Relaxed point defects in InCdNaBr2I2 (Pnma)

Each is one defect in a periodic cell, named by the atoms that it adds and removes. Nearby atoms may have rearranged, and its site needn't be the most stable one. Unless it was free, the lattice is the bulk crystal's, which may come from another functional.

Cd in place of one I atom (Br24Cd13I23In12Na12, charge -2, atomic moments summing to 0.5 μB), loosely relaxed in r2SCAN:
84
Lattice="0 -12.8089 0 -13.2577 0 0 0 0 -16.5703" pbc="T T T"
I -4.891 -11.742 -16.156
I -4.897 -7.467 -16.17
I -4.89 -3.203 -16.16
Br -1.012 -7.411 -15.285
Br -0.987 -3.24 -15.286
Br -0.963 -11.738 -15.191
Na -12.127 -5.335 -15.063
Na -12.118 -9.567 -15.012
Na -12.119 -1.111 -15.01
Cd -7.769 -11.747 -14.929
Cd -7.76 -7.468 -14.902
Cd -7.757 -3.208 -14.901
Br -10.319 -11.745 -13.973
Br -10.306 -7.46 -13.908
Br -10.296 -3.223 -13.878
In -2.857 -9.555 -13.794
In -2.816 -1.119 -13.763
In -2.869 -5.325 -13.741
I -6.817 -9.622 -13.072
I -6.789 -5.34 -13.083
I -6.818 -1.053 -13.061
I -0.153 -9.389 -12.023
I -0.121 -1.205 -11.981
I -0.183 -5.322 -11.813
Br -3.696 -11.706 -11.131
Br -3.683 -7.406 -11.107
In -9.668 -5.373 -11.079
Br -3.665 -3.232 -11.066
In -9.415 -9.649 -11.01
In -9.428 -1.05 -11.003
Cd -1.1 -11.604 -10.23
Cd -1.128 -7.505 -9.961
Na -5.501 -5.332 -9.955
Cd -1.093 -3.098 -9.956
Br -7.568 -7.563 -9.695
Br -7.562 -3.131 -9.703
Na -5.236 -1.067 -9.688
Na -5.247 -9.575 -9.64
Br -7.592 -11.748 -9.548
I -11.516 -7.517 -8.752
I -11.446 -3.316 -8.818
Cd -12.486 -11.957 -8.404
I -2.168 -9.357 -7.953
I -1.721 -5.307 -7.973
I -2.05 -1.227 -7.929
Br -5.649 -5.36 -7.012
Br -5.685 -1.094 -6.779
Br -5.751 -9.597 -6.731
Na -7.796 -7.505 -6.738
Cd -12.115 -5.342 -6.728
Na -7.712 -3.242 -6.73
Na -7.728 -11.762 -6.567
Cd -12.086 -9.81 -6.563
Cd -11.597 -0.87 -6.545
Br -9.548 -5.361 -5.717
In -3.707 -7.438 -5.564
In -3.623 -3.204 -5.613
Br -9.518 -9.64 -5.487
In -3.574 -11.737 -5.356
Br -9.234 -1.166 -5.214
I -13.069 -7.463 -4.87
I -12.965 -3.152 -4.903
I -0.064 -11.714 -4.47
I -6.505 -7.451 -3.457
I -6.44 -3.257 -3.458
I -6.449 -11.74 -3.426
In -10.415 -7.451 -2.889
In -10.373 -3.248 -2.856
In -10.535 -11.708 -2.834
Br -2.983 -9.593 -2.618
Br -2.903 -5.336 -2.581
Br -2.962 -1.069 -2.634
Cd -5.464 -5.346 -1.666
Cd -5.514 -1.094 -1.651
Cd -5.53 -9.586 -1.647
Na -1.135 -7.461 -1.623
Na -1.107 -3.214 -1.632
Na -1.145 -11.732 -1.509
Br -12.283 -5.356 -1.432
Br -12.253 -1.131 -1.36
Br -12.266 -9.515 -1.339
I -8.393 -9.599 -0.377
I -8.394 -1.081 -0.382
I -8.41 -5.345 -0.348

Cd in place of one Na atom (Br24Cd13I24In12Na11, charge +1), relaxed in r2SCAN:
84
Lattice="0 -12.8089 0 -13.2577 0 0 0 0 -16.5703" pbc="T T T"
I -4.885 -11.748 -16.198
I -4.865 -7.465 -16.219
I -4.867 -3.22 -16.216
Br -0.937 -7.466 -15.166
Br -0.937 -3.211 -15.167
Br -0.963 -11.743 -15.144
Na -12.098 -9.616 -15.006
Na -12.084 -5.338 -15.006
Na -12.097 -1.06 -15.008
Cd -7.747 -11.742 -14.893
Cd -7.729 -7.473 -14.897
Cd -7.728 -3.201 -14.898
Br -10.296 -11.744 -13.886
Br -10.276 -7.485 -13.876
Br -10.276 -3.191 -13.875
In -2.844 -9.59 -13.738
In -2.82 -5.338 -13.7
In -2.843 -1.085 -13.74
I -6.77 -9.619 -13.074
I -6.749 -5.339 -13.107
I -6.769 -1.059 -13.074
I -0.171 -9.599 -11.762
I -0.171 -1.076 -11.766
I -0.13 -5.343 -11.733
In -9.559 -9.518 -11.212
In -9.568 -1.161 -11.222
In -9.43 -5.341 -11.112
Br -3.715 -11.745 -10.952
Br -3.664 -7.463 -10.935
Br -3.664 -3.218 -10.938
Cd -1.181 -11.744 -9.949
Cd -1.131 -7.472 -9.931
Cd -1.13 -3.206 -9.931
Na -5.45 -9.593 -9.825
Na -5.44 -5.338 -9.802
Na -5.459 -1.09 -9.838
Br -7.56 -7.474 -9.701
Br -7.564 -3.208 -9.706
Br -7.664 -11.744 -9.553
I -11.57 -11.747 -8.758
I -11.494 -7.482 -8.682
I -11.492 -3.19 -8.678
I -1.795 -9.6 -7.902
I -1.726 -5.341 -7.871
I -1.79 -1.076 -7.898
Br -5.758 -9.741 -6.854
Br -5.636 -5.337 -6.851
Br -5.757 -0.939 -6.861
Cd -7.722 -11.744 -6.825
Na -7.796 -7.442 -6.788
Na -7.798 -3.236 -6.791
Cd -12.15 -9.633 -6.718
Cd -12.148 -1.042 -6.719
Cd -12.118 -5.337 -6.64
Br -9.456 -9.772 -5.862
Br -9.456 -0.905 -5.864
Br -9.577 -5.338 -5.632
In -3.749 -7.441 -5.356
In -3.752 -3.232 -5.361
In -3.677 -11.744 -5.287
I -13.045 -11.747 -4.85
I -13.039 -7.516 -4.827
I -13.036 -3.152 -4.833
I -6.515 -11.745 -3.473
I -6.505 -7.482 -3.486
I -6.503 -3.194 -3.486
In -10.423 -7.455 -2.754
Br -2.993 -5.34 -2.76
In -10.423 -3.221 -2.753
In -10.442 -11.741 -2.731
Br -2.981 -9.616 -2.677
Br -2.98 -1.063 -2.675
Cd -5.544 -5.341 -1.667
Cd -5.541 -9.608 -1.645
Cd -5.539 -1.075 -1.643
Na -1.191 -11.742 -1.489
Na -1.2 -7.487 -1.516
Na -1.198 -3.191 -1.517
Br -12.313 -9.618 -1.393
Br -12.309 -5.338 -1.429
Br -12.313 -1.056 -1.394
I -8.403 -5.337 -0.364
I -8.395 -9.599 -0.346
I -8.395 -1.074 -0.347

Cd in place of one In atom (Br24Cd13I24In11Na12, charge +1), loosely relaxed in r2SCAN:
84
Lattice="0 -12.8089 0 -13.2577 0 0 0 0 -16.5703" pbc="T T T"
I -4.909 -11.74 -16.368
I -4.796 -7.534 -16.303
I -4.797 -3.154 -16.286
Br -0.976 -11.743 -15.189
Br -0.885 -7.442 -15.14
Br -0.89 -3.232 -15.142
Na -12.086 -9.613 -15.03
Na -12.012 -5.336 -14.982
Na -12.083 -1.067 -15.025
Cd -7.783 -11.742 -14.88
Cd -7.732 -3.221 -14.854
Cd -7.738 -7.456 -14.85
Br -10.302 -11.742 -13.863
Br -10.248 -7.454 -13.798
Br -10.246 -3.223 -13.805
In -2.789 -9.602 -13.701
In -2.786 -5.339 -13.703
In -2.788 -1.075 -13.701
I -6.706 -9.618 -13.132
I -6.661 -5.342 -13.081
I -6.705 -1.059 -13.129
I -0.052 -9.605 -11.798
I -0.076 -5.338 -11.757
I -0.051 -1.075 -11.797
In -9.4 -9.609 -11.105
In -9.389 -5.34 -11.113
In -9.398 -1.077 -11.101
Br -3.563 -11.743 -11.001
Br -3.605 -7.477 -10.967
Br -3.602 -3.201 -10.973
Cd -1.018 -11.744 -9.978
Cd -1.059 -7.489 -9.962
Cd -1.057 -3.192 -9.967
Na -5.336 -9.651 -9.833
Na -5.393 -5.337 -9.798
Na -5.335 -1.028 -9.849
Br -7.451 -11.746 -9.682
Br -7.459 -7.551 -9.637
Br -7.453 -3.123 -9.635
I -11.415 -11.74 -8.672
I -11.434 -7.456 -8.656
I -11.426 -3.228 -8.656
I -1.69 -1.063 -7.957
I -1.701 -9.622 -7.944
I -1.736 -5.337 -7.939
Br -5.724 -5.338 -6.878
Na -7.927 -11.742 -6.83
Na -7.889 -3.28 -6.755
Br -5.467 -9.818 -6.676
Cd -12.132 -9.601 -6.676
Na -7.863 -7.422 -6.743
Cd -12.125 -1.077 -6.679
Br -5.433 -0.832 -6.669
Cd -12.178 -5.34 -6.643
Br -9.588 -9.583 -5.656
Br -9.579 -1.097 -5.661
In -3.721 -7.409 -5.461
Br -9.651 -5.347 -5.535
In -3.715 -3.266 -5.447
I -13.166 -11.744 -4.89
Cd -4.57 -11.737 -4.912
I -13.134 -7.485 -4.821
I -13.129 -3.194 -4.819
I -6.524 -7.444 -3.497
I -6.526 -3.235 -3.502
I -6.962 -11.742 -3.382
Br -3.335 -9.895 -3.189
Br -3.327 -0.8 -3.16
In -10.393 -7.511 -2.922
In -10.394 -3.158 -2.915
In -10.67 -11.738 -2.786
Br -2.923 -5.336 -2.665
Cd -5.724 -9.572 -1.657
Cd -5.717 -1.112 -1.653
Na -1.281 -11.748 -1.576
Cd -5.487 -5.339 -1.641
Na -1.042 -7.319 -1.466
Na -1.057 -3.337 -1.471
Br -12.475 -9.616 -1.432
Br -12.176 -5.328 -1.39
Br -12.467 -1.058 -1.429
I -8.487 -9.568 -0.286
I -8.316 -5.34 -0.321
I -8.486 -1.102 -0.288

In in place of one Br atom (Br23Cd12I24In13Na12, charge +2), relaxed in r2SCAN:
84
Lattice="0 -12.8089 0 -13.2577 0 0 0 0 -16.5703" pbc="T T T"
I -4.836 -11.741 -16.169
I -4.902 -7.471 -16.151
I -4.901 -3.215 -16.147
Br -0.918 -11.745 -15.186
Br -0.979 -7.514 -15.182
Br -0.98 -3.166 -15.182
Na -12.116 -9.601 -15.146
Na -12.19 -5.341 -15.094
Na -12.117 -1.082 -15.146
Cd -7.616 -11.745 -14.99
Cd -7.735 -7.46 -14.934
Cd -7.737 -3.225 -14.935
Br -10.336 -7.477 -13.955
Br -10.337 -3.204 -13.957
Br -10.203 -11.746 -13.793
In -2.828 -9.613 -13.806
In -2.828 -1.066 -13.808
In -2.835 -5.338 -13.697
I -6.815 -5.345 -13.077
I -6.769 -9.625 -13.023
I -6.779 -1.059 -13.028
I -0.089 -9.622 -11.766
I -0.027 -5.339 -11.783
I -0.09 -1.054 -11.768
In -8.584 -11.741 -11.294
In -10.009 -8.89 -11.303
In -10.006 -1.79 -11.306
Br -3.544 -7.39 -11.024
Br -3.547 -3.289 -11.021
Br -3.713 -11.743 -10.862
In -9.178 -5.34 -10.851
Cd -1.03 -7.432 -9.955
Cd -1.032 -3.245 -9.955
Cd -1.12 -11.744 -9.92
Na -5.304 -5.342 -9.695
Na -5.016 -9.391 -9.636
Br -7.457 -7.469 -9.636
Br -7.456 -3.214 -9.636
Na -5.015 -1.285 -9.636
I -11.409 -11.738 -8.652
I -11.453 -7.474 -8.615
I -11.452 -3.21 -8.623
I -1.712 -9.586 -7.97
I -1.716 -1.092 -7.967
I -1.683 -5.341 -7.918
Br -5.743 -9.705 -6.885
Br -5.746 -0.976 -6.887
Br -5.622 -5.342 -6.781
Na -7.762 -7.469 -6.679
Na -7.759 -3.213 -6.68
Cd -12.1 -9.635 -6.605
Cd -12.101 -1.043 -6.607
Cd -12.178 -5.338 -6.513
Na -7.778 -11.743 -6.259
Br -9.599 -9.57 -5.561
Br -9.613 -5.339 -5.625
Br -9.597 -1.112 -5.562
In -3.786 -11.749 -5.417
In -3.773 -7.495 -5.323
In -3.772 -3.19 -5.319
I -13.125 -11.737 -4.852
I -13.142 -7.511 -4.825
I -13.142 -3.17 -4.822
I -6.47 -11.743 -3.364
I -6.518 -7.493 -3.438
I -6.522 -3.195 -3.44
In -10.457 -11.747 -2.812
In -10.43 -7.46 -2.849
In -10.431 -3.226 -2.849
Br -3.036 -5.34 -2.687
Br -2.978 -9.6 -2.634
Br -2.978 -1.082 -2.635
Na -1.179 -11.744 -1.566
Cd -5.494 -9.575 -1.612
Na -1.186 -7.472 -1.557
Cd -5.564 -5.341 -1.644
Na -1.186 -3.207 -1.557
Cd -5.496 -1.109 -1.611
Br -12.323 -9.615 -1.466
Br -12.323 -1.065 -1.465
Br -12.363 -5.341 -1.433
I -8.412 -5.339 -0.367
I -8.39 -9.604 -0.314
I -8.392 -1.076 -0.316

In in place of one Br atom (Br23Cd12I24In13Na12, charge +4), loosely relaxed in r2SCAN:
84
Lattice="0 -12.8089 0 -13.2577 0 0 0 0 -16.5703" pbc="T T T"
I -4.614 -11.743 -16.376
I -4.97 -7.533 -16.27
I -4.968 -3.152 -16.265
Na -12.065 -9.418 -15.376
Na -12.068 -1.259 -15.373
Cd -7.261 -11.742 -15.313
Br -0.638 -11.738 -15.235
Br -0.958 -7.501 -15.148
Na -12.258 -5.327 -15.054
Br -0.97 -3.167 -15.146
Cd -7.726 -7.435 -14.91
Cd -7.732 -3.24 -14.915
In -2.694 -9.682 -13.874
In -2.702 -0.985 -13.869
In -2.897 -5.338 -13.698
Br -10.14 -7.758 -13.421
Br -10.145 -2.923 -13.442
I -6.615 -9.701 -13.154
I -6.617 -0.977 -13.158
I -6.779 -5.339 -13.038
I -0.099 -5.334 -11.767
I -13.234 -9.759 -11.728
I -13.224 -0.902 -11.736
In -8.955 -9.633 -11.421
In -8.944 -1.039 -11.404
In -10.875 -11.745 -11.23
In -9.678 -5.333 -11.169
Br -3.76 -11.74 -11.087
Br -3.489 -7.593 -11.093
Br -3.484 -3.076 -11.099
Cd -1.401 -11.738 -9.912
Br -7.792 -7.841 -9.895
Cd -1.043 -7.421 -9.853
Cd -1.043 -3.255 -9.853
Br -7.776 -2.842 -9.891
Br -7.467 -11.746 -9.778
Na -4.816 -5.332 -9.801
Na -5.261 -9.608 -9.697
Na -5.247 -1.059 -9.686
I -11.547 -7.494 -8.625
I -11.548 -3.178 -8.625
I -11.299 -11.74 -8.423
I -1.777 -9.619 -7.954
I -1.905 -5.337 -7.955
I -1.776 -1.055 -7.961
Br -5.934 -5.34 -7.167
Br -5.779 -9.601 -6.851
Br -5.78 -1.077 -6.845
Na -7.884 -11.742 -6.709
Na -7.895 -7.507 -6.687
Na -7.894 -3.17 -6.684
Cd -12.132 -5.335 -6.585
Cd -12.189 -9.473 -6.45
Cd -12.187 -1.199 -6.451
Br -9.627 -5.337 -5.611
In -3.842 -11.748 -5.492
Br -9.656 -9.576 -5.502
In -3.93 -7.405 -5.474
In -3.929 -3.28 -5.462
Br -9.655 -1.1 -5.501
I -13.166 -11.743 -4.908
I -0.023 -7.381 -4.827
I -0.024 -3.287 -4.828
I -6.665 -7.453 -3.441
I -6.665 -3.226 -3.439
I -6.593 -11.74 -3.34
In -10.427 -11.74 -2.892
Br -2.907 -9.569 -2.886
In -10.504 -7.407 -2.875
In -10.504 -3.263 -2.873
Br -2.913 -1.108 -2.881
Br -3.081 -5.339 -2.703
Cd -5.364 -9.533 -1.883
Cd -5.372 -1.144 -1.873
Na -1.132 -11.741 -1.676
Cd -5.586 -5.341 -1.696
Br -12.399 -9.55 -1.618
Na -1.248 -7.422 -1.58
Na -1.249 -3.252 -1.578
Br -12.398 -1.122 -1.615
Br -12.428 -5.334 -1.369
I -8.611 -5.34 -0.195
I -8.678 -9.646 -0.109
I -8.659 -1.028 -0.128

In in place of one Br atom (Br23Cd12I24In13Na12, charge -2), relaxed in r2SCAN:
84
Lattice="0 -12.8089 0 -13.2577 0 0 0 0 -16.5703" pbc="T T T"
I -4.795 -11.743 -16.146
I -4.794 -7.478 -16.145
I -4.789 -3.204 -16.144
Br -0.982 -11.75 -15.166
Br -0.99 -7.431 -15.201
Na -12.14 -5.338 -15.16
Br -0.988 -3.243 -15.2
Na -12.144 -9.598 -15.093
Na -12.146 -1.094 -15.093
Cd -7.695 -11.746 -14.981
Cd -7.677 -7.48 -15.008
Cd -7.675 -3.204 -15.005
Br -10.332 -7.458 -14.454
Br -10.342 -11.75 -14.397
Br -10.33 -3.226 -14.44
In -2.808 -5.336 -13.673
In -2.69 -9.624 -13.577
In -2.694 -1.051 -13.586
I -6.83 -9.594 -13.142
I -6.898 -5.339 -13.096
I -6.838 -1.089 -13.131
I -13.169 -9.565 -11.816
I -13.175 -1.104 -11.805
I -0.041 -5.336 -11.722
In -9.655 -8.42 -11.252
In -9.748 -5.223 -11.292
In -9.677 -2.048 -11.251
In -9.508 -11.64 -11.166
Cd -2.607 -11.741 -11.043
Br -3.549 -7.469 -10.959
Br -3.554 -3.203 -10.942
Cd -0.958 -7.59 -9.941
Cd -0.961 -3.09 -9.934
Na -5.398 -5.34 -9.741
Br -6.87 -11.737 -9.598
Na -5.324 -1.298 -9.57
Na -5.276 -9.394 -9.539
Br -7.341 -7.467 -9.43
Br -7.373 -3.242 -9.437
I -11.356 -7.469 -8.509
I -11.359 -3.221 -8.512
I -11.187 -11.747 -8.429
I -1.683 -9.631 -7.965
I -1.64 -5.341 -7.954
I -1.678 -1.047 -7.959
Na -7.774 -11.744 -6.796
Br -5.481 -5.343 -6.765
Br -5.533 -9.6 -6.652
Br -5.541 -1.1 -6.677
Cd -12.105 -9.642 -6.613
Na -7.675 -7.456 -6.574
Na -7.679 -3.232 -6.578
Cd -12.117 -1.041 -6.612
Cd -12.095 -5.34 -6.532
In -3.613 -11.767 -5.457
Br -9.511 -5.343 -5.492
In -3.58 -3.22 -5.46
Br -9.509 -9.579 -5.429
In -3.568 -7.488 -5.445
Br -9.518 -1.107 -5.43
I -13.076 -11.742 -4.727
I -13.054 -7.487 -4.739
I -13.057 -3.194 -4.736
I -6.333 -11.752 -3.496
I -6.321 -7.471 -3.475
I -6.322 -3.217 -3.476
In -10.274 -11.75 -2.906
In -10.306 -7.497 -2.818
In -10.296 -3.195 -2.828
Br -2.873 -9.617 -2.601
Br -2.85 -5.342 -2.586
Br -2.866 -1.071 -2.599
Cd -5.43 -9.628 -1.641
Na -1.069 -7.473 -1.562
Cd -5.407 -5.344 -1.626
Na -1.068 -3.2 -1.561
Cd -5.424 -1.063 -1.634
Na -1.062 -11.747 -1.549
Br -12.243 -5.339 -1.457
Br -12.247 -9.606 -1.422
Br -12.239 -1.076 -1.424
I -8.259 -9.62 -0.537
I -8.253 -5.34 -0.521
I -8.262 -1.064 -0.526

In in place of one Br atom (Br23Cd12I24In13Na12, charge -4), loosely relaxed in r2SCAN:
84
Lattice="0 -12.8089 0 -13.2577 0 0 0 0 -16.5703" pbc="T T T"
I -4.838 -11.752 -16.276
I -4.85 -7.455 -16.241
I -4.858 -3.231 -16.23
Br -1.16 -11.755 -15.264
Br -1.033 -7.333 -15.344
Br -1.022 -3.326 -15.34
Na -12.457 -9.547 -15.109
Na -12.409 -1.124 -15.109
Na -12.108 -5.343 -15.049
Cd -7.81 -7.556 -14.924
Cd -7.8 -3.121 -14.914
Cd -8.806 -11.738 -14.539
Br -10.412 -7.582 -14.151
Br -10.4 -3.119 -14.148
In -2.771 -5.328 -13.821
In -3.198 -9.622 -13.566
In -3.119 -1.026 -13.587
I -6.837 -5.332 -13.18
I -6.738 -9.504 -13.097
I -6.752 -1.155 -13.101
In -11.191 -11.748 -12.955
I -0.042 -9.385 -11.913
I -0.037 -1.326 -11.91
I -0.116 -5.346 -11.796
Br -4.197 -11.722 -11.489
In -9.665 -9.871 -10.966
Br -3.715 -7.52 -10.962
In -9.305 -5.336 -10.926
Br -3.723 -3.146 -10.947
In -9.655 -0.757 -10.942
Cd -1.405 -11.761 -9.997
Na -5.62 -9.549 -9.966
Cd -1.112 -7.513 -9.982
Cd -1.127 -3.161 -9.967
Na -5.639 -1.096 -9.996
Na -5.29 -5.334 -9.737
Br -7.6 -11.721 -9.572
Br -7.417 -7.283 -9.547
Br -7.429 -3.372 -9.549
I -11.299 -7.47 -8.593
I -11.319 -3.186 -8.596
I -11.338 -11.734 -8.491
I -1.715 -5.333 -7.966
I -1.688 -9.351 -7.661
I -1.696 -1.318 -7.633
Br -5.583 -9.609 -6.956
Br -5.584 -1.053 -6.964
Br -5.528 -5.337 -6.819
Na -7.772 -11.741 -6.66
Na -7.666 -7.453 -6.674
Na -7.658 -3.213 -6.673
Cd -12.116 -9.562 -6.59
Cd -11.925 -5.332 -6.631
Cd -12.118 -1.1 -6.59
In -3.684 -11.749 -5.627
Br -9.525 -9.568 -5.513
In -3.538 -7.436 -5.469
Br -9.381 -5.333 -5.473
Br -9.528 -1.102 -5.513
In -3.526 -3.26 -5.446
I -13.058 -11.735 -4.736
I -12.992 -7.416 -4.7
I -12.984 -3.257 -4.7
I -6.399 -11.747 -3.591
I -6.389 -7.474 -3.523
I -6.389 -3.207 -3.523
In -10.328 -11.752 -2.755
In -10.212 -7.489 -2.778
In -10.208 -3.211 -2.776
Br -2.926 -9.584 -2.722
Br -2.926 -1.107 -2.722
Br -2.88 -5.34 -2.633
Na -1.083 -7.472 -1.652
Cd -5.483 -5.342 -1.674
Na -1.234 -11.744 -1.567
Cd -5.5 -9.642 -1.642
Na -1.075 -3.22 -1.645
Cd -5.504 -1.046 -1.642
Br -12.287 -9.631 -1.411
Br -12.196 -5.343 -1.404
Br -12.286 -1.047 -1.418
I -8.319 -9.575 -0.542
I -8.329 -1.116 -0.53
I -8.329 -5.34 -0.433

In in place of one Br atom (Br23Cd12I24In13Na12, charge +1, atomic moments summing to 0.4 μB), relaxed in r2SCAN:
84
Lattice="0 -12.8089 0 -13.2577 0 0 0 0 -16.5703" pbc="T T T"
I -4.88 -7.459 -16.153
I -4.851 -11.744 -16.136
I -4.879 -3.225 -16.148
Br -0.971 -11.743 -15.158
Br -0.997 -7.5 -15.171
Na -12.184 -5.338 -15.171
Br -1 -3.177 -15.17
Na -12.142 -9.596 -15.116
Na -12.144 -1.081 -15.118
Cd -7.674 -11.743 -14.973
Cd -7.72 -7.469 -14.998
Cd -7.721 -3.208 -14.998
Br -10.362 -7.434 -14.254
Br -10.364 -3.241 -14.259
Br -10.351 -11.744 -14.117
In -2.819 -9.608 -13.736
In -2.824 -5.339 -13.706
In -2.822 -1.069 -13.737
I -6.865 -9.605 -13.075
I -6.895 -5.34 -13.093
I -6.864 -1.071 -13.073
I -13.219 -5.342 -11.782
I -0.054 -9.646 -11.726
I -0.058 -1.031 -11.728
In -9.441 -11.752 -11.307
In -9.643 -5.347 -11.324
In -9.564 -8.532 -11.229
In -9.573 -2.166 -11.235
Br -3.493 -7.386 -11.017
Br -3.495 -3.293 -11.019
Br -3.763 -11.748 -10.856
Cd -1.17 -11.745 -9.942
Cd -0.968 -7.459 -9.938
Cd -0.97 -3.22 -9.936
Na -5.354 -5.336 -9.745
Na -5.006 -9.375 -9.594
Na -5.021 -1.311 -9.604
Br -7.308 -7.555 -9.534
Br -7.317 -3.134 -9.539
I -11.443 -11.742 -8.522
I -11.442 -7.474 -8.52
I -11.439 -3.205 -8.519
I -1.752 -9.6 -7.951
I -1.686 -5.344 -7.936
I -1.756 -1.08 -7.944
Br -5.71 -9.736 -6.817
Br -5.586 -5.341 -6.769
Br -5.715 -0.947 -6.826
Na -7.744 -3.217 -6.653
Na -7.743 -7.463 -6.648
Cd -12.121 -9.613 -6.532
Cd -12.156 -5.338 -6.504
Cd -12.123 -1.063 -6.532
Na -7.789 -11.745 -6.221
Br -9.591 -9.564 -5.499
Br -9.599 -5.339 -5.53
Br -9.592 -1.116 -5.498
In -3.756 -11.752 -5.427
In -3.762 -7.505 -5.35
In -3.761 -3.184 -5.347
I -13.139 -11.741 -4.786
I -13.163 -7.492 -4.781
I -13.167 -3.185 -4.779
I -6.466 -7.506 -3.467
I -6.468 -3.182 -3.467
I -6.396 -11.743 -3.391
In -10.447 -11.744 -2.761
In -10.413 -7.469 -2.826
In -10.41 -3.211 -2.829
Br -3.013 -5.339 -2.688
Br -2.959 -9.6 -2.602
Br -2.957 -1.082 -2.599
Cd -5.541 -5.342 -1.669
Cd -5.483 -9.587 -1.592
Cd -5.484 -1.097 -1.59
Na -1.186 -11.742 -1.518
Na -1.188 -7.473 -1.545
Br -12.367 -5.339 -1.462
Na -1.187 -3.204 -1.543
Br -12.329 -9.616 -1.431
Br -12.328 -1.06 -1.432
I -8.335 -5.339 -0.467
I -8.343 -9.611 -0.416
I -8.346 -1.065 -0.418

In in place of one Br atom (Br23Cd12I24In13Na12, charge +3, atomic moments summing to 0.7 μB), loosely relaxed in r2SCAN:
84
Lattice="0 -12.8089 0 -13.2577 0 0 0 0 -16.5703" pbc="T T T"
I -4.613 -11.746 -16.352
I -4.957 -7.537 -16.237
I -4.949 -3.16 -16.23
Na -12.107 -9.357 -15.338
Na -12.129 -1.315 -15.331
Cd -7.233 -11.743 -15.177
Br -0.645 -11.735 -15.197
Br -0.999 -7.464 -15.173
Br -1.016 -3.208 -15.168
Na -12.154 -5.323 -15.006
Cd -7.773 -7.46 -14.938
Cd -7.771 -3.222 -14.945
In -2.765 -9.648 -13.879
In -2.782 -1.021 -13.863
Br -10.259 -7.559 -13.693
In -2.914 -5.338 -13.685
Br -10.271 -3.126 -13.735
I -6.695 -9.655 -13.092
I -6.797 -5.339 -13.106
I -6.717 -1.023 -13.102
I -0.118 -9.671 -11.755
I -0.108 -5.335 -11.779
I -0.114 -1.005 -11.755
In -10.988 -11.74 -11.529
In -9.687 -5.33 -11.321
In -8.97 -9.564 -11.118
Br -3.551 -3.156 -11.056
In -8.971 -1.107 -11.08
Br -3.74 -11.741 -11.021
Br -3.555 -7.512 -11.045
Cd -1.342 -11.74 -9.851
Cd -1.075 -7.417 -9.87
Na -5.244 -5.332 -9.914
Cd -1.072 -3.256 -9.877
Br -7.59 -7.648 -9.775
Br -7.572 -3.03 -9.768
Br -7.517 -11.743 -9.675
Na -5.208 -9.581 -9.68
Na -5.202 -1.09 -9.675
I -11.51 -7.503 -8.68
I -11.509 -3.166 -8.681
I -11.48 -11.734 -8.617
I -1.806 -9.587 -7.925
I -1.806 -5.328 -7.919
I -1.808 -1.092 -7.935
Br -5.799 -5.342 -7.055
Br -5.736 -9.616 -6.829
Br -5.734 -1.057 -6.821
Na -7.835 -11.74 -6.652
Na -7.849 -7.49 -6.718
Cd -12.154 -5.334 -6.659
Na -7.842 -3.188 -6.713
Cd -12.178 -9.506 -6.527
Cd -12.172 -1.161 -6.527
Br -9.634 -5.336 -5.669
Br -9.64 -9.591 -5.591
Br -9.632 -1.08 -5.59
In -3.877 -7.415 -5.457
In -3.808 -11.745 -5.446
In -3.871 -3.258 -5.438
I -13.158 -11.738 -4.893
I -13.209 -7.4 -4.832
I -13.215 -3.27 -4.831
I -6.611 -7.477 -3.483
I -6.609 -3.204 -3.478
I -6.548 -11.739 -3.359
In -10.427 -11.739 -2.92
In -10.476 -7.406 -2.893
In -10.476 -3.264 -2.887
Br -2.896 -9.576 -2.815
Br -2.918 -1.102 -2.804
Br -3.084 -5.339 -2.674
Cd -5.378 -9.537 -1.831
Cd -5.404 -1.144 -1.806
Cd -5.616 -5.343 -1.677
Na -1.125 -11.744 -1.624
Br -12.367 -9.557 -1.587
Na -1.228 -7.413 -1.574
Na -1.237 -3.255 -1.569
Br -12.365 -1.115 -1.58
Br -12.373 -5.332 -1.364
I -8.479 -5.342 -0.308
I -8.579 -9.692 -0.151
I -8.539 -1.005 -0.191
